Relaxed structures from a DFT study of the reaction Al-N + HF → Al-F + H-N of one molecule with one Al-N bond in amorphous AlN

They can include metastable forms, forms that only their symmetry keeps from distorting, and reference structures, such as a clean host or a free molecule. Many lattices were held, and may come from another functional. Learned potentials proposed many of the starting structures, and made any amorphous part.

A cell of the film after the reaction (54 Al, 1 F, 1 H and 54 N atoms), relaxed in r2SCAN+rVV10:
110
Lattice="10.7429 0.1716 0.0752 0.1705 10.4716 0.0191 0.0749 0.0191 10.5014" pbc="T T T"
Al 5.036 0.64 0.12
N 8.509 3.418 0.072
Al 10.496 6.771 0.262
Al 6.941 7.561 0.334
Al 3.675 3.26 0.725
N 5.365 6.697 0.698
N 2.522 7.685 0.742
N 8.438 6.418 0.838
Al 7.851 0.299 0.857
Al 4.261 8.173 1.008
N 10.501 8.608 0.989
Al 2.532 5.931 1.243
N 5.35 3.69 1.444
N 0.657 5.618 1.42
N 7.475 9.061 1.417
N 10.655 2.537 1.566
Al 8.845 2.866 1.821
N 2.226 10.436 1.757
Al 8.991 8.135 1.93
Al 1.436 8.694 1.86
N 5.13 0.675 1.963
Al 0.75 3.924 2.038
N 2.422 3.069 2.122
Al 5.255 5.409 2.121
N 7.731 1.496 2.206
Al 1.326 1.534 2.362
Al 5.952 2.279 2.373
N 3.534 5.713 2.837
Al 8.21 5.74 2.776
N 4.484 8.682 2.752
Al 6.176 9.562 2.78
Al 3.817 10.434 2.862
N 8.941 4.07 3.205
Al 0.384 6.308 3.157
N 9.322 7.083 3.411
N 1.546 7.786 3.542
Al 2.774 4.182 3.609
N 6.497 5.752 3.552
H 8.244 3.582 3.772
Al 3.469 7.353 3.765
N 0.822 4.582 3.874
Al 7.559 1.154 4.066
N 0.861 1.545 4.171
N 6.23 2.525 4.232
N 7.01 9.956 4.348
Al 10.295 3.279 4.608
N 3.744 0.51 4.655
Al 6.495 4.267 4.711
N 8.996 1.831 4.957
N 3.384 3.204 5.025
Al 10.391 0.618 5.059
Al 2.373 1.64 5.214
Al 5.958 6.654 5.244
Al 9.115 7.639 5.171
N 10.085 9.299 5.247
Al 4.819 2.027 5.269
N 4.492 7.776 5.333
Al 0.966 8.133 5.314
F 7.985 4.492 5.637
Al 0.84 5.222 5.679
N 2.513 5.91 5.816
Al 3.99 9.543 5.827
Al 6.818 9.298 6.019
N 5.505 4.975 6.125
N 10.58 6.913 6.144
N 7.443 7.495 6.141
Al 3.64 4.546 6.28
N 10.733 3.847 6.385
N 2.251 8.913 6.454
Al 3.276 7.263 6.714
Al 8.814 1.655 6.763
N 10.494 0.778 7.023
Al 9.673 9.715 7.005
N 2.361 1.389 7.107
N 5.301 2.294 7.209
N 5.3 9.761 7.166
N 7.922 10.486 7.175
Al 1.246 2.854 7.433
Al 6.373 3.901 7.489
Al 1.586 10.343 7.515
Al 6.09 0.752 7.767
N 8.108 2.949 7.837
N 2.812 3.923 7.815
Al 9.624 4.15 7.866
Al 7.361 6.658 7.909
Al 10.294 7.029 7.996
Al 3.645 2.291 8.175
N 8.972 5.791 8.438
N 3.877 7.239 8.501
N 9.68 8.754 8.567
Al 5.085 8.675 8.686
N 6.386 5.203 8.868
Al 7.98 9.567 8.871
N 0.38 3.416 8.986
N 6.874 8.107 9.048
Al 1.844 4.772 9.141
N 0.934 6.501 9.12
N 1.632 9.704 9.29
Al 2.285 7.834 9.42
Al 7.983 2.102 9.473
Al 4.746 5.841 9.625
N 6.725 0.703 9.661
Al 10.598 9.729 9.923
N 3.672 1.748 10.004
Al 8.016 5.088 9.978
N 9.338 0.793 10.099
N 4.478 9.533 10.217
Al 10.326 2.541 10.298
Al 2.7 0.083 10.381
N 3.252 4.894 10.37

A cell of the film after the reaction (54 Al, 1 F, 1 H and 54 N atoms), relaxed in r2SCAN+rVV10:
110
Lattice="10.9752 -0.1282 -0.0879 -0.1298 10.3361 -0.1407 -0.0897 -0.1391 10.4446" pbc="T T T"
Al 9.412 7.283 -0.052
Al 2.922 6.754 0.045
N 6.073 5.38 0.138
N 5.557 2.506 0.202
N 10.503 3.854 0.241
Al 7.098 6.796 0.54
N -0.091 8.296 0.506
Al 0.69 2.54 0.613
N 3.781 8.329 0.698
Al 3.787 2.527 0.864
Al 10.797 9.991 0.935
N 1.625 5.92 1.068
Al 2.583 9.765 1.144
N 6.39 0.222 1.221
Al 7.559 9.31 1.194
N 8.761 6.133 1.251
N 8.443 2.714 1.539
Al 6.735 2.049 1.703
Al 9.391 4.435 1.651
Al 5.376 4.916 1.845
Al 0.632 7.267 1.819
N 3.507 0.994 1.857
N 6.672 7.822 2.052
N 9.116 10.045 2.12
N 3.899 3.729 2.224
Al 4.801 7.899 2.235
N 1.186 9.874 2.431
Al 5.088 0.346 2.566
N 0.498 2.316 2.597
Al 2.778 5.201 2.591
Al 9.457 1.608 2.697
N 4.337 6.226 2.784
Al 7.792 6.541 2.828
Al 1.997 1.214 3.041
N 6.846 4.939 3.147
N 5.908 1.789 3.418
N 9.879 4.596 3.461
N 4.532 9.263 3.468
N 0.491 7.331 3.586
Al 4.351 2.74 3.81
Al 8.812 9.201 3.783
Al 0.471 3.74 3.946
Al 0.628 9.117 3.973
Al 8.228 4.023 4.247
N 1.906 4.935 4.236
N 8.666 7.343 4.207
Al 5.463 5.6 4.272
Al 10.139 6.235 4.327
N 8.684 2.134 4.411
N 2.942 1.41 4.675
Al 5.828 8.867 4.765
Al 7.029 1.323 4.854
N 7.399 9.839 4.858
Al 3.354 9.861 4.851
N 4.754 4.084 5.033
N 10.261 9.87 5.001
Al 1.612 6.864 5.15
N 5.867 7.074 5.299
N 1.87 8.839 5.315
Al 9.997 1.537 5.629
Al 3.126 4.644 5.639
N 0.387 2.978 5.699
Al 7.633 6.739 5.717
N 7.963 4.929 5.835
N 4.603 9.363 6.136
Al 2.001 2.084 6.248
N -0.059 6.316 6.152
N 3.089 6.383 6.315
Al 8.705 9.533 6.272
Al 0.764 9.635 6.519
N 6.239 1.784 6.588
Al 4.583 7.518 6.585
Al 5.11 3.317 6.692
Al 0.072 4.527 6.804
N 3.233 3.242 7.061
N 8.221 7.895 7.069
N 9.247 0.847 7.218
Al 7.723 4.077 7.406
Al 9.966 7.195 7.414
Al 5.294 0.254 7.451
F 9.59 3.795 7.472
N 1.344 0.881 7.558
Al 7.633 1.373 7.898
N 10.742 8.843 7.854
N 5.95 4.414 7.954
Al 2.356 6.144 7.976
N 1.139 4.745 8.284
N 5.27 7.573 8.386
Al 10.613 0.405 8.462
Al 7.016 8.44 8.463
N 6.765 -0.063 8.607
Al 2.638 3.762 8.77
H 9.286 5.349 8.865
Al 5.175 5.771 8.93
N 2.258 7.652 8.947
N 4.136 0.141 8.997
N 7.86 2.876 8.956
N 9.93 6.135 8.992
Al 2.405 0.85 9.147
Al 3.867 8.615 9.244
N 3.481 5.325 9.306
Al 0.816 8.598 9.419
Al 6.316 3.631 9.654
Al 0.327 5.143 9.906
Al 5.669 0.583 10.023
N 2.278 2.51 10.09
N 7.781 8.089 10.089
N 10.274 0.982 10.219
Al 9.099 2.439 10.25
N 1.418 10.107 10.196

A cell of the film with the gas or its products, at a minimum along the reaction's path (54 Al, 1 F, 1 H and 54 N atoms), relaxed in r2SCAN+rVV10:
110
Lattice="10.9752 -0.1282 -0.0879 -0.1298 10.3361 -0.1407 -0.0897 -0.1391 10.4446" pbc="T T T"
Al 2.847 6.701 0.092
N 5.53 2.511 0.216
N 10.443 3.828 0.179
N 6.005 5.385 0.197
N 10.814 8.02 0.342
Al 7.043 6.81 0.544
Al 0.664 2.557 0.605
N 3.76 8.309 0.715
Al 3.753 2.539 0.89
Al 10.758 9.907 0.898
Al 2.545 9.735 1.144
N 6.369 0.216 1.23
N 8.703 6.094 1.236
Al 7.543 9.298 1.187
N 1.783 5.923 1.318
N 8.416 2.697 1.583
Al 9.372 4.424 1.626
Al 6.702 2.034 1.72
N 3.474 0.976 1.84
Al 0.597 7.153 1.783
Al 5.353 4.906 1.904
N 6.648 7.822 2.065
N 9.098 10.025 2.115
N 3.891 3.715 2.287
Al 4.769 7.886 2.251
N 1.131 9.887 2.407
Al 5.051 0.336 2.568
N 0.479 2.338 2.571
Al 9.447 1.581 2.708
Al 2.804 5.23 2.685
Al 7.765 6.528 2.814
N 4.372 6.222 2.87
Al 1.974 1.214 3.02
N 6.843 4.934 3.232
N 5.879 1.779 3.429
N 9.856 4.594 3.465
N 4.496 9.256 3.477
N 0.466 7.354 3.558
Al 8.776 9.199 3.776
Al 4.344 2.737 3.866
Al 0.476 3.732 3.899
Al 0.593 9.125 3.948
Al 8.202 3.99 4.225
Al 10.133 6.276 4.245
N 8.632 7.339 4.192
N 1.888 4.932 4.332
Al 5.428 5.622 4.307
N 8.655 2.134 4.431
N 2.928 1.402 4.67
Al 5.781 8.876 4.777
N 7.357 9.845 4.836
Al 6.984 1.325 4.872
Al 3.322 9.856 4.858
N 10.218 9.874 4.998
N 4.776 4.095 5.091
Al 1.594 6.868 5.133
N 5.835 7.077 5.341
N 1.829 8.838 5.303
Al 9.982 1.524 5.631
N 0.399 2.917 5.625
Al 3.147 4.648 5.708
Al 7.593 6.845 5.694
N 8.084 4.98 5.953
H 9.099 5.163 5.971
N 10.823 6.172 6.013
N 4.569 9.368 6.152
Al 2.015 2.058 6.254
N 3.059 6.404 6.34
Al 8.637 9.593 6.263
Al 0.714 9.61 6.516
N 6.178 1.772 6.593
Al 0.204 4.502 6.606
Al 4.55 7.537 6.629
Al 5.171 3.361 6.762
N 8.145 7.981 7.037
N 3.23 3.243 7.101
N 9.214 0.875 7.226
Al 9.827 7.173 7.391
Al 5.265 0.268 7.467
F 9.784 3.692 7.497
N 1.307 0.856 7.561
Al 7.967 4.532 7.833
N 10.695 8.786 7.846
Al 7.594 1.485 7.88
N 6.025 4.511 7.992
Al 2.332 6.151 8.005
N 1.087 4.765 8.184
N 5.241 7.592 8.418
Al 10.568 0.373 8.47
Al 6.978 8.486 8.479
N 6.756 -0.001 8.619
N 9.3 5.901 8.704
Al 2.565 3.77 8.803
N 4.103 0.126 9.018
N 7.878 2.95 9.004
Al 5.131 5.792 8.972
N 2.244 7.637 8.973
Al 10.584 4.655 9.141
Al 2.366 0.818 9.166
N 3.436 5.309 9.306
Al 3.836 8.599 9.289
Al 0.778 8.538 9.404
Al 6.289 3.652 9.689
Al 5.635 0.586 10.034
N 2.24 2.488 10.098
N 7.752 8.083 10.088
N 10.239 0.944 10.232
Al 9.239 6.983 10.247
N 1.361 10.051 10.191
Al 9.033 2.357 10.304

A cell of the film after the reaction (54 Al, 1 F, 1 H and 54 N atoms), relaxed in r2SCAN+rVV10:
110
Lattice="10.9752 -0.1282 -0.0879 -0.1298 10.3361 -0.1407 -0.0897 -0.1391 10.4446" pbc="T T T"
Al 2.849 6.706 0.081
N 5.536 2.514 0.215
N 10.456 3.828 0.209
N 6.005 5.387 0.188
N 10.814 8.025 0.341
Al 7.039 6.81 0.541
Al 0.671 2.548 0.615
N 3.76 8.31 0.706
Al 3.759 2.538 0.887
Al 10.761 9.91 0.9
Al 2.549 9.736 1.141
N 6.37 0.219 1.232
N 8.704 6.097 1.232
Al 7.543 9.301 1.188
N 1.765 5.925 1.292
N 8.422 2.698 1.587
Al 9.367 4.426 1.639
Al 6.707 2.037 1.722
N 3.476 0.977 1.838
Al 0.591 7.161 1.789
Al 5.358 4.903 1.892
N 6.648 7.825 2.061
N 9.1 10.026 2.115
Al 4.77 7.894 2.241
N 3.894 3.717 2.284
N 1.136 9.882 2.407
Al 5.052 0.342 2.569
N 0.484 2.333 2.579
Al 9.452 1.583 2.714
Al 2.797 5.23 2.665
N 4.364 6.226 2.844
Al 7.764 6.532 2.81
Al 1.978 1.212 3.023
N 6.844 4.937 3.226
N 5.881 1.783 3.431
N 9.868 4.598 3.469
N 4.494 9.26 3.473
N 0.455 7.349 3.562
Al 8.779 9.205 3.779
Al 4.35 2.746 3.868
Al 0.487 3.734 3.905
Al 0.592 9.122 3.949
Al 8.238 4.003 4.234
N 8.633 7.345 4.186
N 1.898 4.936 4.312
Al 5.413 5.641 4.282
Al 10.124 6.27 4.273
N 8.66 2.138 4.434
N 2.931 1.407 4.671
Al 5.781 8.883 4.773
N 7.36 9.849 4.839
Al 6.989 1.331 4.874
Al 3.321 9.859 4.858
N 10.22 9.877 4.999
N 4.786 4.107 5.101
Al 1.586 6.867 5.133
N 5.837 7.086 5.328
N 1.83 8.839 5.302
Al 9.984 1.537 5.639
N 0.403 2.931 5.631
Al 3.14 4.65 5.7
Al 7.609 6.857 5.684
H 6.887 4.752 5.948
N 7.899 4.954 5.937
N 10.825 6.187 6.02
N 4.568 9.369 6.15
Al 2.005 2.063 6.252
N 3.056 6.403 6.335
Al 8.645 9.593 6.266
Al 0.713 9.611 6.514
N 6.175 1.771 6.596
Al 0.121 4.518 6.618
Al 4.549 7.536 6.619
Al 5.142 3.341 6.783
N 8.151 7.976 7.039
N 3.221 3.243 7.099
N 9.215 0.875 7.229
F 9.678 3.692 7.359
Al 9.836 7.166 7.383
Al 5.267 0.265 7.466
N 1.306 0.857 7.561
Al 8.047 4.522 7.84
N 10.693 8.79 7.846
Al 7.597 1.486 7.885
N 6.032 4.495 7.992
Al 2.319 6.146 7.993
N 1.065 4.749 8.182
N 5.239 7.587 8.409
Al 10.569 0.376 8.471
Al 6.975 8.484 8.474
N 6.757 -0.003 8.619
N 9.341 5.896 8.718
Al 2.558 3.765 8.797
N 4.105 0.127 9.017
N 7.893 2.947 9.012
Al 5.13 5.782 8.961
N 2.237 7.634 8.964
Al 2.367 0.819 9.164
Al 10.675 4.745 9.26
N 3.427 5.307 9.294
Al 3.835 8.598 9.278
Al 0.777 8.543 9.401
Al 6.303 3.652 9.684
Al 5.637 0.586 10.034
N 2.242 2.488 10.098
N 7.746 8.084 10.085
N 10.247 0.947 10.236
Al 9.233 6.999 10.249
N 1.364 10.052 10.19
Al 9.046 2.364 10.309

A cell of the film with the gas or its products, at a minimum along the reaction's path (54 Al, 1 F, 1 H and 54 N atoms), relaxed in r2SCAN+rVV10:
110
Lattice="10.9752 -0.1282 -0.0879 -0.1298 10.3361 -0.1407 -0.0897 -0.1391 10.4446" pbc="T T T"
Al 2.872 6.713 -0.002
N 5.632 2.464 0.14
Al 0.872 2.452 0.152
N 6.071 5.351 0.173
N 10.594 3.728 0.299
N 10.861 8.072 0.311
Al 7.116 6.758 0.549
N 3.768 8.28 0.684
Al 3.82 2.495 0.806
Al 10.749 9.928 0.902
N 1.682 5.87 1.101
Al 2.592 9.773 1.096
N 6.419 0.175 1.207
N 8.809 6.066 1.232
Al 7.566 9.247 1.198
N 8.461 2.652 1.598
Al 6.727 2.011 1.69
F 1.756 2.661 1.69
Al 9.426 4.372 1.706
Al 0.598 7.16 1.746
N 3.574 0.945 1.814
Al 5.436 4.908 1.899
N 6.69 7.76 2.061
N 9.085 9.984 2.131
N 4.026 3.708 2.178
Al 4.795 7.861 2.221
N 1.147 9.953 2.333
H 0.071 2.604 2.353
Al 5.11 0.296 2.546
Al 2.808 5.142 2.556
N 4.365 6.198 2.826
Al 7.855 6.507 2.833
Al 9.278 1.508 2.887
Al 1.965 1.284 2.986
N 0.126 2.119 3.256
N 6.931 4.947 3.283
N 5.911 1.741 3.409
N 9.894 4.629 3.517
N 0.533 7.366 3.515
N 4.56 9.222 3.464
Al 4.384 2.736 3.795
Al 8.81 9.168 3.806
Al 0.634 9.166 3.885
Al 0.409 3.765 4.17
N 1.931 4.845 4.205
N 8.697 7.328 4.216
Al 5.469 5.63 4.284
Al 10.211 6.3 4.308
Al 8.3 4.038 4.404
N 8.569 2.161 4.537
N 2.921 1.455 4.632
Al 5.853 8.823 4.764
Al 3.384 9.889 4.827
Al 6.954 1.321 4.904
N 7.393 9.839 4.854
N 4.825 4.091 5.027
N 10.249 9.872 4.986
Al 1.674 6.947 5.107
N 1.883 8.887 5.233
N 5.956 7.025 5.364
Al 9.979 1.571 5.639
Al 3.165 4.645 5.599
Al 7.738 6.728 5.748
N 0.275 3.082 5.914
N 8.504 4.925 6.11
N 0.042 6.47 6.119
N 4.628 9.34 6.12
Al 1.985 2.136 6.242
N 3.118 6.401 6.262
Al 8.676 9.581 6.278
Al 0.74 9.615 6.444
N 6.186 1.768 6.622
Al 4.624 7.506 6.604
Al 5.206 3.38 6.711
Al 10.828 4.589 6.692
N 3.26 3.296 6.984
N 8.225 7.944 7.062
N 9.263 0.876 7.223
Al 5.352 0.226 7.439
Al 9.928 7.194 7.396
N 1.362 0.844 7.483
N 10.749 8.825 7.824
Al 7.657 1.502 7.866
Al 8.052 4.592 7.874
Al 2.307 6.17 7.902
N 6.1 4.506 7.97
N 1.047 4.76 8.231
Al 10.631 0.361 8.412
N 5.304 7.572 8.399
Al 7.04 8.462 8.469
N 6.856 -0.021 8.592
Al 2.644 3.796 8.646
N 9.551 5.85 8.752
Al 5.183 5.774 8.949
N 2.269 7.653 8.904
N 4.209 0.059 8.967
Al 2.504 0.765 9.004
N 8.049 2.99 8.963
N 3.463 5.337 9.209
Al 3.895 8.569 9.25
Al 0.837 8.599 9.373
Al 6.384 3.629 9.651
Al 0.037 5.042 9.716
N 2.463 2.441 9.814
Al 5.717 0.539 10.001
N 7.791 8.039 10.085
N 1.45 10.12 10.117
N 10.311 0.931 10.184
Al 9.296 6.999 10.233
Al 9.134 2.366 10.332

A cell of the film after the reaction (54 Al, 1 F, 1 H and 54 N atoms), relaxed in r2SCAN+rVV10:
110
Lattice="10.9752 -0.1282 -0.0879 -0.1298 10.3361 -0.1407 -0.0897 -0.1391 10.4446" pbc="T T T"
Al 2.882 6.715 0.005
N 5.631 2.477 0.136
Al 0.84 2.514 0.231
N 6.067 5.363 0.174
N 10.567 3.775 0.277
N 10.863 8.065 0.318
Al 7.109 6.773 0.548
N 3.779 8.287 0.682
Al 3.83 2.515 0.805
Al 10.772 9.937 0.905
N 1.71 5.88 1.123
Al 2.597 9.765 1.097
N 6.414 0.188 1.208
N 8.796 6.076 1.232
Al 7.568 9.264 1.196
N 8.458 2.675 1.581
Al 6.728 2.022 1.689
Al 9.434 4.388 1.695
N 3.56 0.963 1.8
F 1.636 2.726 1.794
Al 0.623 7.167 1.751
Al 5.433 4.917 1.902
N 6.687 7.777 2.061
N 9.093 9.999 2.124
N 4.024 3.713 2.185
Al 4.794 7.868 2.227
N 1.171 9.928 2.347
Al 5.101 0.312 2.544
Al 2.807 5.144 2.569
Al 9.311 1.546 2.831
N 4.367 6.205 2.836
Al 7.846 6.519 2.828
Al 1.992 1.289 2.964
N 6.929 4.955 3.282
N 5.907 1.753 3.405
N 0.161 1.962 3.404
N 9.917 4.598 3.504
N 0.553 7.344 3.524
N 4.555 9.236 3.462
Al 4.384 2.747 3.807
Al 8.817 9.176 3.798
Al 0.653 9.134 3.896
H 0.103 1.229 4.128
Al 0.423 3.712 4.151
N 1.935 4.808 4.214
N 8.709 7.326 4.204
Al 5.469 5.635 4.29
Al 10.218 6.281 4.3
Al 8.299 4.047 4.388
N 8.572 2.171 4.517
N 2.932 1.461 4.635
Al 5.854 8.836 4.761
N 7.399 9.847 4.847
Al 3.384 9.899 4.832
Al 6.957 1.327 4.892
N 4.826 4.097 5.039
N 10.253 9.844 5
Al 1.675 6.951 5.126
N 1.89 8.889 5.253
N 5.958 7.037 5.359
Al 3.163 4.64 5.61
Al 9.928 1.65 5.701
Al 7.742 6.739 5.736
N 0.269 3.104 5.941
N 8.498 4.934 6.094
N 0.037 6.487 6.119
N 4.63 9.347 6.12
Al 1.986 2.14 6.258
N 3.122 6.399 6.265
Al 8.683 9.589 6.269
Al 0.736 9.622 6.456
N 6.186 1.772 6.617
Al 4.627 7.513 6.602
Al 5.206 3.383 6.719
Al 10.842 4.612 6.685
N 3.261 3.294 7.007
N 8.22 7.958 7.054
N 9.253 0.878 7.243
Al 5.339 0.237 7.441
Al 9.92 7.212 7.393
N 1.358 0.853 7.5
N 10.743 8.835 7.838
Al 7.64 1.505 7.873
Al 8.046 4.603 7.859
Al 2.32 6.174 7.91
N 6.099 4.518 7.968
N 1.051 4.779 8.228
Al 10.636 0.373 8.435
N 5.301 7.58 8.397
Al 7.037 8.471 8.465
N 6.84 -0.013 8.597
Al 2.631 3.8 8.669
N 9.532 5.868 8.741
Al 5.182 5.784 8.949
N 2.273 7.656 8.907
N 4.192 0.078 8.973
Al 2.482 0.783 9.037
N 8.042 3 8.951
N 3.467 5.338 9.214
Al 3.893 8.58 9.248
Al 0.836 8.591 9.378
Al 6.385 3.644 9.651
Al 0.005 5.06 9.677
N 2.427 2.461 9.866
Al 5.707 0.549 10.003
N 7.789 8.053 10.083
N 1.439 10.108 10.132
N 10.321 0.96 10.203
Al 9.291 7.008 10.239
Al 9.131 2.388 10.318

A cell of the film with the gas or its products, at a minimum along the reaction's path (54 Al, 1 F, 1 H and 54 N atoms), relaxed in r2SCAN+rVV10:
110
Lattice="10.9752 -0.1282 -0.0879 -0.1298 10.3361 -0.1407 -0.0897 -0.1391 10.4446" pbc="T T T"
Al 9.356 7.15 -0.17
Al 2.824 6.698 0.042
N 5.592 2.498 0.149
N 10.489 3.84 0.248
N 6.035 5.364 0.17
N 10.85 8.033 0.341
Al 0.705 2.555 0.62
Al 7.079 6.795 0.566
N 3.756 8.275 0.713
Al 3.801 2.533 0.847
Al 10.791 9.917 0.898
Al 2.577 9.743 1.145
N 6.392 0.205 1.246
N 1.737 5.888 1.226
N 8.73 6.089 1.236
Al 7.571 9.291 1.197
N 8.435 2.699 1.525
Al 6.741 2.021 1.731
Al 9.377 4.417 1.684
N 3.522 0.98 1.837
Al 0.615 7.163 1.786
Al 5.411 4.91 1.937
N 6.675 7.81 2.073
N 9.138 10.013 2.092
N 3.938 3.727 2.222
Al 4.794 7.885 2.255
N 1.164 9.903 2.399
Al 5.092 0.333 2.595
N 0.52 2.344 2.574
Al 2.812 5.215 2.632
Al 9.503 1.577 2.657
Al 7.824 6.538 2.842
N 4.388 6.22 2.867
Al 2.003 1.224 3.017
N 6.911 4.968 3.273
N 5.891 1.79 3.422
N 9.902 4.639 3.483
N 0.529 7.374 3.546
N 4.557 9.244 3.503
Al 4.342 2.749 3.819
Al 8.816 9.25 3.793
Al 0.483 3.752 3.923
Al 0.638 9.145 3.947
N 8.703 7.376 4.198
N 8.796 2.066 4.322
N 1.905 4.935 4.255
Al 5.46 5.61 4.317
Al 10.207 6.309 4.312
Al 8.334 3.985 4.406
N 2.926 1.43 4.672
Al 5.862 8.848 4.815
Al 7.033 1.452 4.89
Al 3.381 9.877 4.874
N 7.389 9.892 4.857
N 4.7 4.105 5.05
N 10.267 9.88 5.016
Al 1.677 6.941 5.121
N 1.885 8.889 5.295
F 7.033 3.322 5.425
N 5.972 6.987 5.431
Al 10.018 1.522 5.594
N 0.328 3.033 5.711
Al 3.088 4.645 5.666
Al 7.794 6.774 5.727
N 8.73 5.01 6.133
N 0.079 6.529 6.127
N 4.608 9.295 6.165
Al 1.968 2.117 6.258
N 3.111 6.393 6.315
Al 8.66 9.61 6.277
Al 10.805 4.583 6.487
Al 0.741 9.622 6.508
Al 5.136 3.243 6.639
Al 4.594 7.497 6.638
N 6.046 1.638 6.699
N 3.225 3.259 7.077
H 5.964 5.315 7.082
N 8.204 7.982 7.066
N 9.214 0.926 7.21
Al 9.911 7.207 7.383
Al 5.264 0.172 7.519
N 1.322 0.88 7.556
Al 7.565 1.479 7.861
N 6.11 4.643 7.857
Al 8.162 4.648 7.865
Al 2.243 6.146 7.915
N 10.711 8.847 7.861
N 0.968 4.714 8.135
Al 10.581 0.415 8.448
N 5.262 7.569 8.443
Al 7.022 8.471 8.491
N 6.8 -0.03 8.66
Al 2.515 3.749 8.74
N 9.46 5.904 8.757
N 7.969 3.039 8.905
N 2.227 7.619 8.94
N 4.117 0.084 9.049
Al 5.088 5.808 9.04
Al 2.385 0.818 9.156
N 3.391 5.293 9.239
Al 3.832 8.575 9.29
Al 0.794 8.572 9.397
Al -0.128 4.997 9.533
Al 6.395 3.655 9.711
Al 5.666 0.549 10.046
N 2.268 2.491 10.079
N 7.771 8.062 10.1
N 10.275 0.975 10.214
N 1.394 10.061 10.198
Al 9.098 2.412 10.266

A cell of the film after the reaction (54 Al, 1 F, 1 H and 54 N atoms), relaxed in r2SCAN+rVV10:
110
Lattice="10.9752 -0.1282 -0.0879 -0.1298 10.3361 -0.1407 -0.0897 -0.1391 10.4446" pbc="T T T"
Al 9.36 7.195 -0.134
Al 2.824 6.739 0.011
N 5.603 2.505 0.131
N 6.036 5.375 0.136
N 10.488 3.837 0.276
N 10.834 8.109 0.346
Al 0.695 2.538 0.616
Al 7.072 6.792 0.566
N 3.732 8.287 0.702
Al 3.805 2.527 0.814
Al 10.775 9.951 0.9
N 1.579 5.888 1.054
Al 2.569 9.763 1.13
N 6.38 0.207 1.23
Al 7.555 9.294 1.206
N 8.742 6.114 1.263
N 8.428 2.699 1.538
Al 6.728 2.034 1.708
Al 9.359 4.421 1.697
N 3.516 0.992 1.831
Al 0.579 7.232 1.77
Al 5.392 4.918 1.891
N 6.658 7.81 2.077
N 9.12 10.013 2.107
N 3.908 3.733 2.176
Al 4.777 7.891 2.243
N 1.16 9.901 2.39
Al 5.088 0.338 2.583
N 0.504 2.33 2.581
Al 2.763 5.194 2.57
Al 9.476 1.574 2.67
N 4.332 6.22 2.816
Al 7.803 6.545 2.861
Al 1.995 1.221 3.015
N 6.884 4.971 3.254
N 5.883 1.798 3.405
N 9.873 4.637 3.51
N 0.537 7.374 3.532
N 4.548 9.249 3.491
Al 4.323 2.748 3.782
Al 8.803 9.243 3.808
Al 0.455 3.741 3.922
Al 0.629 9.155 3.942
N 1.876 4.934 4.204
N 8.699 7.36 4.228
N 8.773 2.071 4.336
Al 5.429 5.599 4.298
Al 10.213 6.308 4.309
Al 8.311 3.976 4.409
N 2.913 1.419 4.663
Al 5.857 8.842 4.8
Al 7.005 1.457 4.892
Al 3.378 9.873 4.868
N 7.381 9.89 4.866
N 4.662 4.089 5.01
N 10.261 9.883 5.013
Al 1.679 6.958 5.115
N 1.874 8.893 5.288
F 7.018 3.369 5.436
N 5.97 6.989 5.39
Al 10.003 1.526 5.596
Al 3.063 4.643 5.624
N 0.32 3.035 5.709
Al 7.777 6.76 5.777
N 0.09 6.516 6.12
Al 1.946 2.104 6.238
N 4.601 9.279 6.156
N 8.716 5.026 6.27
N 3.101 6.386 6.293
Al 8.652 9.607 6.294
Al 0.733 9.63 6.501
Al 5.045 3.234 6.633
Al -0.072 4.703 6.609
Al 4.613 7.466 6.619
N 6.027 1.644 6.666
N 3.159 3.261 7.041
N 8.213 7.974 7.095
N 9.207 0.936 7.208
H 6.563 4.739 7.281
Al 9.938 7.204 7.403
Al 5.269 0.169 7.493
N 1.311 0.885 7.544
Al 7.558 1.511 7.834
N 10.705 8.865 7.85
N 5.8 4.456 7.917
Al 2.245 6.154 7.905
Al 8.608 4.633 8.063
N 0.973 4.733 8.201
Al 10.574 0.427 8.442
N 5.259 7.573 8.428
Al 7.016 8.478 8.495
N 6.806 -0.014 8.639
Al 2.516 3.755 8.72
N 8.008 3.067 8.907
N 9.665 5.959 8.874
N 2.215 7.647 8.912
N 4.119 0.098 9.028
Al 5.061 5.799 8.986
Al 2.385 0.831 9.132
N 3.364 5.311 9.259
Al 3.829 8.591 9.259
Al 0.785 8.605 9.389
Al 6.351 3.663 9.607
Al 0.168 5.124 9.831
Al 5.671 0.56 10.026
N 2.262 2.499 10.063
N 7.757 8.068 10.107
N 10.262 0.976 10.214
N 1.396 10.091 10.185
Al 9.103 2.425 10.286
